Relaxed structures: P-4m2 InGaSb2(100) [zincblende (110)] on I-42d CuAlTe2(001)

4 cells of InGaSb2(100) on 3 of CuAlTe2(001), with [010] along [110]; the film is strained by −0.1% and −4.3% in the plane and +1.2% along its normal. The learned potential PET-MAD placed the film on the substrate, for up to three pairs of terminations. DFT then relaxed up to 6 Å on each side of the interface, with the rest of the substrate held and the rest of the film rigid, and the same atoms of each slab alone.

The interface (21 Al, 21 Cu, 20 Ga, 20 In, 40 Sb and 42 Te atoms), relaxed in r2SCAN+rVV10:
164
Lattice="6.0173 6.0173 0 -12.0345 6.0173 0 0 0 57.6" pbc="T T F"
Te -7.621 4.869 7.281
Te -1.604 4.869 7.281
Te 4.414 4.869 7.281
Cu -2.387 3.642 9.279
Cu 3.63 3.642 9.279
Cu -2.387 9.66 9.279
Al -6.56 5.573 9.374
Al -0.543 5.573 9.374
Al 5.474 5.573 9.374
Te -1.598 1.603 10.643
Te -4.499 4.511 10.601
Te 1.518 4.511 10.601
Te -7.615 7.62 10.643
Te -1.598 7.62 10.643
Te -4.499 10.528 10.601
Al -5.991 3.001 12.147
Al 0.026 3.001 12.147
Cu -9.042 6.016 12.099
Cu -3.025 6.016 12.099
Cu 2.993 6.016 12.099
Al -5.991 9.018 12.147
Te -7.522 4.566 13.629
Te -1.504 4.566 13.629
Te 4.513 4.566 13.629
Te -10.53 7.468 13.629
Te -4.513 7.468 13.629
Te 1.504 7.468 13.629
Cu 0 0 15.124
Al -3.009 3.009 15.124
Al 3.009 3.009 15.124
Cu -6.017 6.017 15.124
Cu 0 6.017 15.124
Al -3.009 9.026 15.124
Te -1.451 1.504 16.619
Te -4.566 4.513 16.619
Te 1.451 4.513 16.619
Te -7.468 7.522 16.619
Te -1.451 7.522 16.619
Te -4.566 10.53 16.619
Cu -6.017 3.009 18.114
Cu 0 3.009 18.114
Al -9.026 6.017 18.114
Al -3.009 6.017 18.114
Al 3.009 6.017 18.114
Cu -6.017 9.026 18.114
Te 1.504 1.558 19.609
Te -7.522 4.459 19.609
Te -1.504 4.459 19.609
Te -4.513 7.575 19.609
Te 1.504 7.575 19.609
Te -7.522 10.477 19.609
Al 0 0 21.104
Cu -3.009 3.009 21.104
Cu 3.009 3.009 21.104
Al -6.017 6.017 21.104
Al 0 6.017 21.104
Cu -3.009 9.026 21.104
Te -1.558 1.504 22.599
Te -4.459 4.513 22.599
Te 1.558 4.513 22.599
Te -7.575 7.522 22.599
Te -1.558 7.522 22.599
Te -4.459 10.53 22.599
Al 0.065 2.953 24.048
Al -6.06 3.037 24.1
Cu -8.986 5.976 24.129
Cu 3.097 5.952 24.052
Cu -3.131 6.148 24.055
Al -6.02 9.041 24.202
Te -1.732 4.291 25.259
Te 1.367 7.285 25.451
Te -10.441 7.559 25.634
Te -7.463 4.583 25.735
Te 4.546 4.667 25.701
Te -4.483 7.439 25.79
Cu 0.289 5.292 26.45
Al 2.183 3.947 26.81
Cu -0.241 0.557 27.187
Cu -5.474 5.431 27.154
Al -2.991 9.084 27.282
Al -1.521 2.685 27.449
Te -4.205 3.015 27.677
Te -4.605 10.867 28.369
Te -0.549 4.728 28.796
Sb 2.92 3.347 29.398
Sb -1.996 8.245 29.65
Sb -5.181 5.546 29.691
Sb -0.814 0.952 29.797
Ga -5.516 2.947 30.097
Ga -10.187 7.019 30.108
Ga -6.733 10.328 30.085
Ga -2.59 5.711 30.157
In 1.429 4.704 31.563
In -3.115 9.405 31.979
In -6.26 6.508 32.101
Sb 1.476 7.525 32.076
In -1.861 2.123 32.179
Sb -1.354 4.816 32.316
Sb -8.996 6.135 32.273
Sb -5.859 9.232 32.297
Sb 2.4 3.848 34.206
Sb -0.571 0.798 34.312
Sb -5.093 5.217 34.313
Sb -2.076 8.291 34.336
Ga -10.017 7.274 34.432
Ga 0.516 8.615 34.352
Ga -7.044 10.246 34.43
Ga -2.521 5.722 34.474
In -1.716 1.913 36.611
Sb -1.461 4.67 36.607
In 1.293 4.922 36.611
Sb -8.983 6.174 36.607
In -6.229 6.426 36.611
Sb 1.547 7.679 36.607
Sb -5.974 9.183 36.607
In -3.22 9.435 36.611
Sb -0.548 0.748 38.861
Sb 2.461 3.757 38.861
Sb -5.061 5.261 38.861
Ga -2.472 5.682 38.857
Ga -9.994 7.186 38.857
Sb -2.052 8.27 38.861
Ga 0.536 8.69 38.857
Ga -6.985 10.195 38.857
In -1.716 1.913 41.11
Sb -1.461 4.67 41.107
In 1.293 4.922 41.11
Sb -8.983 6.174 41.107
In -6.229 6.426 41.11
Sb 1.547 7.679 41.107
Sb -5.974 9.183 41.107
In -3.22 9.435 41.11
Sb -0.548 0.748 43.36
Sb 2.461 3.757 43.36
Sb -5.061 5.261 43.36
Ga -2.472 5.682 43.356
Ga -9.994 7.186 43.356
Sb -2.052 8.27 43.36
Ga 0.536 8.69 43.356
Ga -6.985 10.195 43.356
In -1.716 1.913 45.61
Sb -1.461 4.67 45.606
In 1.293 4.922 45.61
Sb -8.983 6.174 45.606
In -6.229 6.426 45.61
Sb 1.547 7.679 45.606
Sb -5.974 9.183 45.606
In -3.22 9.435 45.61
Sb -0.518 0.72 47.845
Sb 2.491 3.729 47.845
Sb -5.031 5.233 47.845
Sb -2.022 8.242 47.845
Ga -2.428 5.641 47.916
Ga -9.949 7.146 47.916
Ga 0.581 8.65 47.916
Ga -6.941 10.154 47.916
In -2.048 2.246 49.562
In 0.961 5.255 49.562
In -6.561 6.759 49.562
In -3.552 9.768 49.562
Sb -1.639 4.846 50.341
Sb -9.16 6.351 50.341
Sb 1.37 7.855 50.341
Sb -6.151 9.36 50.341

The strained slab of P-4m2 InGaSb2(100) [zincblende (110)] alone (20 Ga, 20 In and 40 Sb atoms), relaxed in r2SCAN+rVV10:
80
Lattice="6.0173 6.0173 0 -12.0345 6.0173 0 0 0 34.56" pbc="T T F"
Sb -0.651 0.87 6.852
Sb 2.358 3.879 6.853
Sb -5.163 5.383 6.853
Sb -2.155 8.393 6.852
Ga -5.806 3.017 7.777
Ga -2.797 6.027 7.777
Ga -10.319 7.53 7.778
Ga -7.31 10.539 7.778
In -1.672 1.895 9.298
In 1.337 4.904 9.299
In -6.185 6.408 9.299
In -3.176 9.417 9.298
Sb -1.429 4.661 9.554
Sb -8.95 6.165 9.554
Sb 1.58 7.669 9.554
Sb -5.941 9.174 9.554
Sb -0.564 0.785 11.662
Sb 2.445 3.794 11.662
Sb -5.077 5.298 11.662
Sb -2.068 8.307 11.662
Ga -2.479 5.71 11.762
Ga -10.001 7.214 11.762
Ga 0.529 8.718 11.762
Ga -6.992 10.223 11.762
In -1.702 1.919 13.968
Sb -1.448 4.676 13.964
In 1.307 4.928 13.968
Sb -8.969 6.18 13.964
In -6.215 6.432 13.968
Sb 1.561 7.685 13.964
Sb -5.961 9.189 13.964
In -3.206 9.441 13.968
Sb -0.534 0.754 16.217
Sb 2.474 3.763 16.217
Sb -5.047 5.267 16.217
Ga -2.459 5.688 16.214
Ga -9.98 7.192 16.214
Sb -2.038 8.275 16.217
Ga 0.55 8.696 16.214
Ga -6.971 10.201 16.214
In -1.702 1.919 18.467
Sb -1.448 4.676 18.463
In 1.307 4.928 18.467
Sb -8.969 6.18 18.463
In -6.215 6.432 18.467
Sb 1.561 7.685 18.463
Sb -5.961 9.189 18.463
In -3.206 9.441 18.467
Sb -0.534 0.754 20.717
Sb 2.474 3.763 20.717
Sb -5.047 5.267 20.717
Ga -2.459 5.688 20.713
Ga -9.98 7.192 20.713
Sb -2.038 8.275 20.717
Ga 0.55 8.696 20.713
Ga -6.971 10.201 20.713
In -1.702 1.919 22.966
Sb -1.448 4.676 22.963
In 1.307 4.928 22.966
Sb -8.969 6.18 22.963
In -6.215 6.432 22.966
Sb 1.561 7.685 22.963
Sb -5.961 9.189 22.963
In -3.206 9.441 22.966
Sb -0.504 0.726 25.202
Sb 2.505 3.735 25.202
Sb -5.017 5.239 25.202
Sb -2.008 8.248 25.202
Ga -2.414 5.647 25.273
Ga -9.935 7.151 25.273
Ga 0.595 8.656 25.273
Ga -6.927 10.16 25.273
In -2.034 2.252 26.919
In 0.975 5.261 26.919
In -6.547 6.765 26.919
In -3.538 9.774 26.919
Sb -1.625 4.852 27.698
Sb -9.146 6.357 27.698
Sb 1.384 7.861 27.698
Sb -6.138 9.365 27.698

The interface (21 Al, 21 Cu, 20 Ga, 20 In, 40 Sb and 42 Te atoms), relaxed in r2SCAN+rVV10:
164
Lattice="6.0173 6.0173 0 -12.0345 6.0173 0 0 0 57.6" pbc="T T F"
Te -7.621 4.869 7.088
Te -1.604 4.869 7.088
Te 4.414 4.869 7.088
Cu -2.387 3.642 9.086
Cu 3.63 3.642 9.086
Cu -2.387 9.66 9.086
Al -6.56 5.573 9.181
Al -0.543 5.573 9.181
Al 5.474 5.573 9.181
Te -1.598 1.603 10.449
Te -4.499 4.511 10.407
Te 1.518 4.511 10.407
Te -7.615 7.62 10.449
Te -1.598 7.62 10.449
Te -4.499 10.528 10.407
Cu -9.042 6.016 11.906
Cu -3.025 6.016 11.906
Cu 2.993 6.016 11.906
Al -5.991 3.001 11.954
Al 0.026 3.001 11.954
Al -5.991 9.018 11.954
Te -7.522 4.566 13.436
Te -1.504 4.566 13.436
Te 4.513 4.566 13.436
Te -10.53 7.468 13.436
Te -4.513 7.468 13.436
Te 1.504 7.468 13.436
Cu 0 0 14.931
Al -3.009 3.009 14.931
Al 3.009 3.009 14.931
Cu -6.017 6.017 14.931
Cu 0 6.017 14.931
Al -3.009 9.026 14.931
Te -1.451 1.504 16.426
Te -4.566 4.513 16.426
Te 1.451 4.513 16.426
Te -7.468 7.522 16.426
Te -1.451 7.522 16.426
Te -4.566 10.53 16.426
Cu -6.017 3.009 17.921
Cu 0 3.009 17.921
Al -9.026 6.017 17.921
Al -3.009 6.017 17.921
Al 3.009 6.017 17.921
Cu -6.017 9.026 17.921
Te 1.504 1.558 19.416
Te -7.522 4.459 19.416
Te -1.504 4.459 19.416
Te -4.513 7.575 19.416
Te 1.504 7.575 19.416
Te -7.522 10.477 19.416
Al 0 0 20.911
Cu -3.009 3.009 20.911
Cu 3.009 3.009 20.911
Al -6.017 6.017 20.911
Al 0 6.017 20.911
Cu -3.009 9.026 20.911
Te -1.558 1.504 22.406
Te -4.459 4.513 22.406
Te 1.558 4.513 22.406
Te -7.575 7.522 22.406
Te -1.558 7.522 22.406
Te -4.459 10.53 22.406
Al -0.061 3.057 23.937
Cu -2.956 5.963 23.915
Cu 3.03 6.018 23.928
Cu -9.14 6.114 23.851
Al 0.065 8.958 23.892
Al -6.032 9.068 23.873
Te -7.703 4.417 25.146
Te -4.451 7.563 25.281
Te 1.571 1.595 25.42
Te -1.603 4.491 25.542
Te 4.545 4.546 25.473
Te 1.576 7.484 25.5
Cu -6.096 5.992 26.167
Cu -5.454 11.579 26.468
Cu 0.096 5.872 26.839
Al -2.823 8.802 26.972
Al -8.828 8.92 27.101
Al -3.48 3.339 27.19
Te -9.657 4.978 28.087
Te -5.388 4.884 28.222
Te 1.669 4.542 28.406
Sb -1.338 7.203 28.392
Sb -7.563 7.867 29.452
In -3.207 5.738 29.839
Sb -2.962 2.902 29.9
In 4.137 4.546 30.128
In 1.766 2.075 30.248
Sb -5.163 11.384 30.357
In 0.331 8.109 30.452
Sb -7.139 4.17 31.924
Ga -6.673 6.761 32.019
Sb -4.121 7.305 32.037
Ga 0.647 6.025 32.198
Ga -3.749 9.943 32.197
Ga -1.916 2.291 32.277
Sb 0.477 3.318 32.353
Sb 3.308 5.831 32.442
Sb -7.701 7.826 34.321
In 1.564 1.764 34.435
In -6.04 3.329 34.384
Sb -3.236 3.428 34.374
In -3.039 6.202 34.412
Sb -4.718 11.005 34.448
In -7.446 10.57 34.544
Sb -0.304 6.596 34.588
Ga -2.233 2.449 36.691
Sb 0.355 2.87 36.695
Sb -7.167 4.374 36.695
Ga 0.776 5.458 36.691
Sb 3.364 5.878 36.695
Ga -6.746 6.962 36.691
Sb -4.158 7.383 36.695
Ga -3.737 9.971 36.691
In 1.52 1.702 38.945
In -6.002 3.206 38.945
Sb -3.244 3.46 38.941
In 4.529 4.711 38.945
In -2.993 6.215 38.945
Sb -0.236 6.469 38.941
Sb -7.758 7.973 38.941
Sb -4.749 10.982 38.941
Ga -2.233 2.449 41.19
Sb 0.355 2.87 41.194
Sb -7.167 4.374 41.194
Ga 0.776 5.458 41.19
Sb 3.364 5.878 41.194
Ga -6.746 6.962 41.19
Sb -4.158 7.383 41.194
Ga -3.737 9.971 41.19
In 1.52 1.702 43.444
In -6.002 3.206 43.444
Sb -3.244 3.46 43.44
In 4.529 4.711 43.444
In -2.993 6.215 43.444
Sb -0.236 6.469 43.44
Sb -7.758 7.973 43.44
Sb -4.749 10.982 43.44
Ga -2.233 2.449 45.69
Sb 0.355 2.87 45.693
Sb -7.167 4.374 45.693
Ga 0.776 5.458 45.69
Sb 3.364 5.878 45.693
Ga -6.746 6.962 45.69
Sb -4.158 7.383 45.693
Ga -3.737 9.971 45.69
Sb -3.281 3.5 47.873
Sb -0.272 6.509 47.873
Sb -7.794 8.013 47.873
Sb -4.785 11.022 47.873
In 1.46 1.769 48.06
In -6.062 3.273 48.06
In 4.469 4.778 48.06
In -3.053 6.282 48.06
Ga -1.914 2.125 49.624
Ga 1.094 5.133 49.624
Ga -6.427 6.638 49.624
Ga -3.419 9.646 49.624
Sb 0.455 2.766 50.528
Sb -7.066 4.27 50.528
Sb 3.464 5.774 50.528
Sb -4.058 7.279 50.528

The strained slab of P-4m2 InGaSb2(100) [zincblende (110)] alone (20 Ga, 20 In and 40 Sb atoms), relaxed in r2SCAN+rVV10:
80
Lattice="6.0173 6.0173 0 -12.0345 6.0173 0 0 0 34.56" pbc="T T F"
Sb -3.053 3.27 6.873
Sb -0.043 6.279 6.872
Sb -7.566 7.782 6.874
Sb -4.556 10.792 6.873
In -5.656 2.865 7.643
In -2.647 5.873 7.644
In -10.169 7.378 7.643
In -7.16 10.386 7.645
Ga -2.252 2.481 9.294
Ga 0.756 5.49 9.294
Ga -6.765 6.994 9.294
Ga -3.756 10.003 9.294
Sb 0.347 2.891 9.368
Sb -7.173 4.394 9.368
Sb 3.355 5.9 9.369
Sb -4.166 7.403 9.368
In 1.532 1.707 11.613
In -5.989 3.211 11.613
Sb -3.224 3.454 11.601
In 4.541 4.716 11.613
In -2.981 6.219 11.614
Sb -0.215 6.463 11.601
Sb -7.737 7.967 11.601
Sb -4.728 10.976 11.601
Ga -2.221 2.451 13.85
Sb 0.367 2.871 13.854
Sb -7.155 4.375 13.854
Ga 0.787 5.459 13.85
Sb 3.375 5.88 13.854
Ga -6.734 6.964 13.85
Sb -4.147 7.384 13.854
Ga -3.726 9.972 13.85
In 1.532 1.703 16.104
In -5.99 3.208 16.104
Sb -3.233 3.462 16.1
In 4.54 4.712 16.104
In -2.981 6.216 16.104
Sb -0.224 6.47 16.1
Sb -7.746 7.975 16.1
Sb -4.737 10.983 16.1
Ga -2.221 2.451 18.349
Ga 0.787 5.459 18.349
Ga -6.734 6.964 18.349
Ga -3.726 9.972 18.349
Sb 0.367 2.871 18.353
Sb -7.155 4.375 18.353
Sb 3.375 5.88 18.353
Sb -4.147 7.384 18.353
In 1.532 1.703 20.603
In -5.99 3.208 20.603
Sb -3.233 3.462 20.599
In 4.54 4.712 20.603
In -2.981 6.216 20.603
Sb -0.224 6.47 20.599
Sb -7.746 7.975 20.599
Sb -4.737 10.983 20.599
Ga -2.221 2.451 22.849
Ga 0.787 5.459 22.849
Ga -6.734 6.964 22.849
Ga -3.726 9.972 22.849
Sb 0.367 2.871 22.852
Sb -7.155 4.375 22.852
Sb 3.375 5.88 22.852
Sb -4.147 7.384 22.852
Sb -3.269 3.502 25.032
Sb -0.26 6.51 25.032
Sb -7.782 8.014 25.032
Sb -4.773 11.023 25.032
In 1.471 1.77 25.219
In -6.05 3.275 25.219
In 4.48 4.779 25.219
In -3.042 6.283 25.219
Ga -1.903 2.126 26.783
Ga 1.106 5.135 26.783
Ga -6.416 6.639 26.783
Ga -3.407 9.648 26.783
Sb 0.467 2.767 27.688
Sb -7.055 4.271 27.688
Sb 3.475 5.776 27.688
Sb -4.046 7.28 27.688
